Relaxed surfaces of NbTi2Au2 (I4/mmm)

Miller indices refer to the conventional cell with roughly a = 3.3 Å, c = 15.5 Å. A slab's termination, or an adsorbate's site, needn't be the most stable one. Unless it was free, the lattice is the bulk crystal's, which may come from another functional.

A (001) slab (4 Au, 2 Nb and 4 Ti atoms), relaxed in RPBE:
10
Lattice="3.3676 0 0 0 3.3676 0 0 0 28.7426" pbc="T T F"
Au 0 0 7.379
Ti 1.684 1.684 8.956
Nb 0 0 10.44
Ti 1.684 1.684 12.04
Au 0 0 13.506
Au 1.684 1.684 15.236
Ti 0 0 16.702
Nb 1.684 1.684 18.303
Ti 0 0 19.787
Au 1.684 1.684 21.363

A (001) slab with H added as an adsorbate (16 Au, 1 H, 8 Nb and 16 Ti atoms), relaxed in RPBE with the first 20 atoms held:
41
Lattice="6.7351 0 0 0 6.7351 0 0 0 28.7426" pbc="T T F"
Au 0 0 6.129
Au 3.368 0 6.129
Au 0 3.368 6.129
Au 3.368 3.368 6.129
Ti 1.684 1.684 7.706
Ti 5.051 1.684 7.706
Ti 1.684 5.051 7.706
Ti 5.051 5.051 7.706
Nb 0 0 9.19
Nb 3.368 0 9.19
Nb 0 3.368 9.19
Nb 3.368 3.368 9.19
Ti 1.684 1.684 10.79
Ti 5.051 1.684 10.79
Ti 1.684 5.051 10.79
Ti 5.051 5.051 10.79
Au 0 0 12.256
Au 3.368 0 12.256
Au 0 3.368 12.256
Au 3.368 3.368 12.256
Au 1.678 1.684 13.991
Au 5.057 1.684 13.991
Au 1.681 5.051 13.988
Au 5.054 5.051 13.988
Ti 3.368 0.007 15.442
Ti 3.368 3.361 15.442
Ti 0 0.003 15.475
Ti 0 3.365 15.475
Nb 1.682 5.051 17.042
Nb 5.053 5.051 17.042
Nb 1.659 1.684 17.068
Nb 5.076 1.684 17.068
Ti 3.368 3.374 18.498
Ti 3.368 6.729 18.498
Ti 0 3.454 18.635
Ti 0 6.649 18.635
Au 1.707 1.684 20.101
Au 5.028 1.684 20.101
Au 1.903 5.051 20.171
Au 4.832 5.051 20.171
H 0 5.051 20.339

A (001) slab with H added as an adsorbate (16 Au, 1 H, 8 Nb and 16 Ti atoms), relaxed in RPBE with the first 20 atoms held:
41
Lattice="6.7351 0 0 0 6.7351 0 0 0 28.7426" pbc="T T F"
Au 0 0 6.129
Au 3.368 0 6.129
Au 0 3.368 6.129
Au 3.368 3.368 6.129
Ti 1.684 1.684 7.706
Ti 5.051 1.684 7.706
Ti 1.684 5.051 7.706
Ti 5.051 5.051 7.706
Nb 0 0 9.19
Nb 3.368 0 9.19
Nb 0 3.368 9.19
Nb 3.368 3.368 9.19
Ti 1.684 1.684 10.79
Ti 5.051 1.684 10.79
Ti 1.684 5.051 10.79
Ti 5.051 5.051 10.79
Au 0 0 12.256
Au 3.368 0 12.256
Au 0 3.368 12.256
Au 3.368 3.368 12.256
Au 1.684 1.684 13.991
Au 5.051 1.684 13.991
Au 1.684 5.051 13.991
Au 5.051 5.051 13.991
Ti 0 0 15.454
Ti 3.368 0 15.451
Ti 0 3.368 15.451
Ti 3.368 3.368 15.463
Nb 1.679 1.679 17.05
Nb 5.056 1.679 17.05
Nb 1.679 5.056 17.05
Nb 5.056 5.056 17.05
Ti 3.368 0 18.528
Ti 0 3.368 18.528
Ti 0 0 18.632
Ti 3.368 3.368 18.585
Au 1.708 1.708 20.103
Au 5.027 1.708 20.103
Au 1.708 5.027 20.103
Au 5.027 5.027 20.103
H 0 0 20.581

A (001) slab with Cl added as an adsorbate (16 Au, 1 Cl, 8 Nb and 16 Ti atoms), relaxed in RPBE with the first 20 atoms held:
41
Lattice="6.7351 0 0 0 6.7351 0 0 0 28.7426" pbc="T T F"
Au 0 0 6.129
Au 3.368 0 6.129
Au 0 3.368 6.129
Au 3.368 3.368 6.129
Ti 1.684 1.684 7.706
Ti 5.051 1.684 7.706
Ti 1.684 5.051 7.706
Ti 5.051 5.051 7.706
Nb 0 0 9.19
Nb 3.368 0 9.19
Nb 0 3.368 9.19
Nb 3.368 3.368 9.19
Ti 1.684 1.684 10.79
Ti 5.051 1.684 10.79
Ti 1.684 5.051 10.79
Ti 5.051 5.051 10.79
Au 0 0 12.256
Au 3.368 0 12.256
Au 0 3.368 12.256
Au 3.368 3.368 12.256
Au 1.686 1.686 13.993
Au 5.049 1.686 13.993
Au 1.686 5.049 13.993
Au 5.049 5.049 13.993
Ti 3.368 0 15.448
Ti 0 3.368 15.448
Ti 3.368 3.368 15.44
Ti 0 0 15.46
Nb 1.654 1.654 17.056
Nb 5.081 1.654 17.056
Nb 1.654 5.081 17.056
Nb 5.081 5.081 17.056
Ti 3.368 0 18.528
Ti 0 3.368 18.528
Ti 3.368 3.368 18.456
Ti 0 0 18.796
Au 1.84 1.84 20.089
Au 4.895 1.84 20.089
Au 1.84 4.895 20.089
Au 4.895 4.895 20.089
Cl 0 0 21.447

A (001) slab with Cl added as an adsorbate (16 Au, 1 Cl, 8 Nb and 16 Ti atoms), relaxed in RPBE with the first 20 atoms held:
41
Lattice="6.7351 0 0 0 6.7351 0 0 0 28.7426" pbc="T T F"
Au 0 0 6.129
Au 3.368 0 6.129
Au 0 3.368 6.129
Au 3.368 3.368 6.129
Ti 1.684 1.684 7.706
Ti 5.051 1.684 7.706
Ti 1.684 5.051 7.706
Ti 5.051 5.051 7.706
Nb 0 0 9.19
Nb 3.368 0 9.19
Nb 0 3.368 9.19
Nb 3.368 3.368 9.19
Ti 1.684 1.684 10.79
Ti 5.051 1.684 10.79
Ti 1.684 5.051 10.79
Ti 5.051 5.051 10.79
Au 0 0 12.256
Au 3.368 0 12.256
Au 0 3.368 12.256
Au 3.368 3.368 12.256
Au 1.684 1.684 14
Au 5.051 1.686 13.988
Au 5.051 5.049 13.988
Au 1.684 5.051 14
Ti 3.372 0 15.447
Ti 6.731 0 15.447
Ti 3.372 3.368 15.459
Ti 6.73 3.368 15.459
Nb 1.684 1.682 17.067
Nb 5.051 1.689 17.055
Nb 5.051 5.046 17.055
Nb 1.684 5.053 17.067
Ti 3.391 0 18.528
Ti 6.712 0 18.528
Ti 0.056 3.368 18.581
Ti 3.312 3.368 18.581
Au 1.684 1.664 20.135
Au 5.051 1.709 20.106
Au 5.051 5.026 20.106
Au 1.684 5.071 20.135
Cl 1.684 0 22.129

A (001) slab with Cl added as an adsorbate (16 Au, 1 Cl, 8 Nb and 16 Ti atoms), relaxed in RPBE with the first 20 atoms held:
41
Lattice="6.7351 0 0 0 6.7351 0 0 0 28.7426" pbc="T T F"
Au 0 0 6.129
Au 3.368 0 6.129
Au 0 3.368 6.129
Au 3.368 3.368 6.129
Ti 1.684 1.684 7.706
Ti 5.051 1.684 7.706
Ti 1.684 5.051 7.706
Ti 5.051 5.051 7.706
Nb 0 0 9.19
Nb 3.368 0 9.19
Nb 0 3.368 9.19
Nb 3.368 3.368 9.19
Ti 1.684 1.684 10.79
Ti 5.051 1.684 10.79
Ti 1.684 5.051 10.79
Ti 5.051 5.051 10.79
Au 0 0 12.256
Au 3.368 0 12.256
Au 0 3.368 12.256
Au 3.368 3.368 12.256
Au 1.684 1.684 14.001
Au 5.052 1.684 13.987
Au 1.684 5.051 13.987
Au 5.051 5.051 13.979
Ti 3.374 3.373 15.446
Ti 6.73 3.373 15.445
Ti 3.374 6.729 15.446
Ti 6.73 6.729 15.445
Nb 5.052 5.051 17.041
Nb 1.686 1.684 17.054
Nb 5.053 1.684 17.055
Nb 1.685 5.051 17.055
Ti 0.018 0.014 18.533
Ti 3.352 0.02 18.54
Ti 3.352 3.348 18.54
Ti 0.018 3.353 18.533
Au 1.681 1.684 20.127
Au 5.054 1.684 20.106
Au 1.682 5.051 20.106
Au 5.053 5.051 20.067
Cl 1.558 1.684 22.494
